Relaxed surfaces of Cu3Si (P63/mmc)

Miller indices refer to the conventional cell with roughly a = 5.1 Å, c = 4.1 Å. A slab's termination, or an adsorbate's site, needn't be the most stable one. Unless it was free, the lattice is the bulk crystal's, which may come from another functional.

A (0001) slab with CO added as an adsorbate (CCu54OSi18), relaxed in r2SCAN with the first 36 atoms held:
74
Lattice="0 8.8672 0 -7.6792 4.4336 0 0 0 24.3986" pbc="T T F"
Si -2.56 1.478 5.769
Cu 0 1.48 5.808
Cu -6.398 3.694 5.808
Cu -3.841 3.694 5.808
Cu -1.278 3.694 5.808
Si -5.119 5.911 5.769
Cu -2.56 5.914 5.808
Si 0 5.911 5.769
Cu -6.401 8.127 5.808
Cu -3.838 8.127 5.808
Cu -1.282 8.127 5.808
Cu -5.119 10.347 5.808
Si -5.119 2.956 7.811
Si 0 2.956 7.811
Si -2.56 7.389 7.811
Cu -1.297 0.749 7.883
Cu -2.56 2.936 7.883
Cu -6.382 5.183 7.883
Cu -3.857 5.183 7.883
Cu -1.263 5.183 7.883
Cu -5.119 7.369 7.883
Cu 0 7.369 7.883
Cu -6.417 9.616 7.883
Cu -3.822 9.616 7.883
Cu 0 1.486 9.912
Cu -6.392 3.69 9.912
Cu -3.847 3.69 9.912
Cu -1.272 3.69 9.912
Cu -2.56 5.92 9.912
Cu -6.407 8.124 9.912
Cu -3.832 8.124 9.912
Cu -1.287 8.124 9.912
Cu -5.119 10.354 9.912
Si -2.56 1.478 9.97
Si -5.119 5.911 9.97
Si 0 5.911 9.97
Si -7.668 7.39 11.94
Si -2.561 7.391 11.936
Si -5.115 11.813 11.94
Cu -2.559 2.944 11.968
Cu -6.388 5.178 11.968
Cu -3.846 5.182 11.985
Cu -1.269 5.177 11.984
Cu -5.135 7.391 12.008
Cu -6.404 9.609 12.019
Cu -3.848 9.619 12.008
Cu -1.291 9.608 11.985
Cu -7.678 11.811 11.984
Cu -6.373 3.695 13.991
Cu -3.846 3.677 13.993
Cu -1.267 3.672 13.991
Cu -7.667 5.926 13.993
Cu -2.552 5.93 14.007
Cu -3.817 8.116 14.016
Cu -1.291 8.113 14.007
Si -2.549 1.483 14.076
Si -5.118 5.9 14.076
Cu -6.418 8.149 14.113
Si -7.654 10.331 14.124
Cu -5.146 10.352 14.113
Cu -2.558 2.946 16.092
Si -0.059 2.868 16.092
Si -5.073 3.05 16.092
Cu -6.39 5.176 16.092
Cu -3.814 5.188 16.092
Cu -1.274 5.158 16.06
Cu -5.082 7.356 16.085
Si -2.535 7.376 16.133
Cu -3.791 9.592 16.085
Cu -1.28 9.577 16.091
Cu -7.663 11.826 16.06
Cu -6.385 9.599 16.305
C -6.284 9.535 18.16
O -6.242 9.504 19.294

A (0001) slab with CO added as an adsorbate (CCu54OSi18), relaxed in r2SCAN with the first 36 atoms held:
74
Lattice="0 8.8672 0 -7.6792 4.4336 0 0 0 24.3986" pbc="T T F"
Si -2.56 1.478 5.769
Cu 0 1.48 5.808
Cu -6.398 3.694 5.808
Cu -3.841 3.694 5.808
Cu -1.278 3.694 5.808
Si -5.119 5.911 5.769
Cu -2.56 5.914 5.808
Si 0 5.911 5.769
Cu -6.401 8.127 5.808
Cu -3.838 8.127 5.808
Cu -1.282 8.127 5.808
Cu -5.119 10.347 5.808
Si -5.119 2.956 7.811
Si 0 2.956 7.811
Si -2.56 7.389 7.811
Cu -1.297 0.749 7.883
Cu -2.56 2.936 7.883
Cu -6.382 5.183 7.883
Cu -3.857 5.183 7.883
Cu -1.263 5.183 7.883
Cu -5.119 7.369 7.883
Cu 0 7.369 7.883
Cu -6.417 9.616 7.883
Cu -3.822 9.616 7.883
Cu 0 1.486 9.912
Cu -6.392 3.69 9.912
Cu -3.847 3.69 9.912
Cu -1.272 3.69 9.912
Cu -2.56 5.92 9.912
Cu -6.407 8.124 9.912
Cu -3.832 8.124 9.912
Cu -1.287 8.124 9.912
Cu -5.119 10.354 9.912
Si -2.56 1.478 9.97
Si -5.119 5.911 9.97
Si 0 5.911 9.97
Si -5.118 2.955 11.947
Si 0 2.956 11.947
Si -2.561 7.388 11.947
Cu -1.279 0.74 11.995
Cu -2.555 2.943 11.978
Cu -6.399 5.173 11.995
Cu -3.853 5.174 11.98
Cu -1.272 5.183 11.979
Cu -5.124 7.376 11.979
Cu -6.408 9.616 11.978
Cu -3.826 9.607 11.98
Cu -7.678 11.823 11.995
Cu -3.831 3.665 14.004
Cu -1.257 3.714 14.001
Cu -2.588 5.92 14.005
Cu -6.421 8.149 14.002
Cu -3.847 8.098 14.005
Cu -5.091 10.354 14.001
Cu 0 1.501 14.059
Cu -6.377 3.682 14.055
Si -5.141 5.898 14.089
Si 0 5.932 14.085
Cu -1.302 8.115 14.052
Si -2.539 10.332 14.087
Si -5.004 2.89 16.103
Cu -2.501 2.943 16.092
Cu -3.873 5.131 16.093
Cu -1.299 5.222 16.093
Si -2.669 7.326 16.106
Cu -5.175 7.378 16.091
Si -7.678 7.523 16.103
Cu -3.806 9.564 16.092
Cu -6.38 9.66 16.091
Cu -6.411 5.161 16.171
Cu -0.003 7.398 16.16
Cu -1.274 9.588 16.168
C -7.666 4.444 17.608
O -7.678 13.288 18.767

A (10-10) slab with CO added as an adsorbate (CCu24OSi8), relaxed in r2SCAN with the first 16 atoms held:
34
Lattice="4.1034 5.1195 0 -4.1034 5.1195 0 0 0 21.5201" pbc="T T F"
Cu -1.026 1.31 5.996
Cu -1.026 3.809 5.996
Cu -1.026 6.43 5.996
Cu -1.026 8.928 5.996
Si 1.026 2.56 6.356
Si 1.026 7.679 6.356
Cu -3.078 5.119 6.499
Cu 1.026 5.119 6.499
Si -1.026 5.119 8.044
Si 3.078 5.119 8.044
Cu -1.026 2.56 8.164
Cu -1.026 7.679 8.164
Cu -3.078 3.85 8.703
Cu 1.026 3.85 8.703
Cu -3.078 6.389 8.703
Cu 1.026 6.389 8.703
Cu -1.011 3.842 10.316
Cu 3.062 3.842 10.316
Cu -1.015 6.383 10.287
Cu 3.067 6.383 10.287
Cu 1.026 7.692 10.841
Cu 1.026 2.493 10.946
Si 1.026 5.12 10.961
Si -3.078 5.153 11.017
Cu -1.026 5.139 12.488
Cu 3.077 5.139 12.488
Si -1.032 2.577 12.616
Si -1.02 7.696 12.616
Cu 1.026 3.831 13.016
Cu 1.026 6.437 13.009
Cu 1.026 8.927 13.001
Cu 1.026 1.311 13.299
C -3.078 6.125 15.132
O -3.078 5.891 16.244

A (10-10) slab with CO added as an adsorbate (CCu24OSi8), relaxed in r2SCAN with the first 16 atoms held:
34
Lattice="4.1034 5.1195 0 -4.1034 5.1195 0 0 0 21.5201" pbc="T T F"
Cu -1.026 1.31 5.996
Cu -1.026 3.809 5.996
Cu -1.026 6.43 5.996
Cu -1.026 8.928 5.996
Si 1.026 2.56 6.356
Si 1.026 7.679 6.356
Cu -3.078 5.119 6.499
Cu 1.026 5.119 6.499
Si -1.026 5.119 8.044
Si 3.078 5.119 8.044
Cu -1.026 2.56 8.164
Cu -1.026 7.679 8.164
Cu -3.078 3.85 8.703
Cu 1.026 3.85 8.703
Cu -3.078 6.389 8.703
Cu 1.026 6.389 8.703
Cu -1.003 3.842 10.308
Cu 3.055 3.842 10.308
Cu -1.003 6.397 10.308
Cu 3.055 6.397 10.308
Cu 1.026 2.503 10.902
Cu 1.026 7.736 10.902
Si -3.077 5.119 10.963
Si 1.027 5.119 10.965
Cu -0.97 5.119 12.465
Cu 3.027 5.119 12.465
Si -1.023 2.559 12.671
Si -1.023 7.68 12.671
Cu 1.028 3.781 13.049
Cu 1.028 6.458 13.049
Cu -3.075 3.855 13.167
Cu -3.075 6.384 13.167
C -3.055 5.119 14.736
O -3.036 5.119 15.885
